Computed properties of Ba2NiPdO6 (R3)

Ba2NiPdO6 was derived from MgNiO3 (R-3; itself a constructed crystal) by replacing 50% of the Ni by Pd in an ordered pattern, then replacing Mg by Ba.

How was it computed?
VASP relaxed the cell in HSE06, with PBE PAW potentials (O, Ni, Pd, Ba_sv_GW), a 520 eV cutoff, Gaussian smearing of 0.1 eV, 25% exact exchange screened at 0.2 1/Å, and energies, forces and stresses corrected to twice the k-points along each axis by r2SCAN's change. That geometry also served for HLE17 (VASP). A copy was also relaxed with r2SCAN (VASP) and the machine-learned potential PET-OMat-S.

Computing times, on virtual CPUs of a shared AMD EPYC server
Method | k-points | One run
HSE06 (VASP) | 3×3×3 | 6.9 min on 16 CPUs
r2SCAN (VASP) | 8×8×8 | 4.9 min on 12 CPUs
HLE17 (VASP) | 8×8×8 | 14 min on 4 CPUs
PET-OMat-S | n/a | under 1 s on 1 CPU
One run is the wall time to compute the 10-atom cell from scratch, at fixed geometry with those k-points, plus any analysis of its bands, orbitals and charges, which differs between methods. Semilocal runs correct the energies, forces and stresses of HSE06 (VASP) for a coarse k-mesh, and a single run's time leaves them out.

The properties listed below are for a state with no moment on Ni. HLE17 is the meta-GGA TPSS with its exchange raised by a quarter and its correlation halved, for band gaps. The HSE06 k-mesh is coarse, which can put its gap about 0.05 eV off.

Where are the atoms?
The crystal is trigonal (R3). Its primitive cell in extended XYZ format, in Å:
10
Lattice="2.6994 1.5585 5.7554 -2.6994 1.5585 5.7554 0 -3.117 5.7554" pbc="T T T"
O -0.526 1.509 6.829
O 0.585 -1.672 10.461
O 1.57 -0.299 6.829
O -1.741 0.329 10.461
O -1.044 -1.21 6.829
O 1.156 1.343 10.461
Ba 0 0 15.065
Ba 0 0 2.131
Pd 0 0 11.489
Ni 0 0 5.777

What is known of its stability?
At 0 K, PET-OMat-S finds no imaginary vibration in a supercell of 80 atoms.

What does the calculation predict?
Property | Method and value
Band gap (eV) | HSE06 gives 2.39, r2SCAN gives 0.91, HLE17 gives 0.96
Formation energy (eV/atom) | HSE06 gives −1.348, r2SCAN gives −1.550
Volume per atom (Å³) | HSE06 gives 14.53, r2SCAN gives 14.65, PET-OMat-S gives 15.33
Bulk modulus (GPa) | PET-OMat-S gives 76

In HSE06 the gap is nearly direct.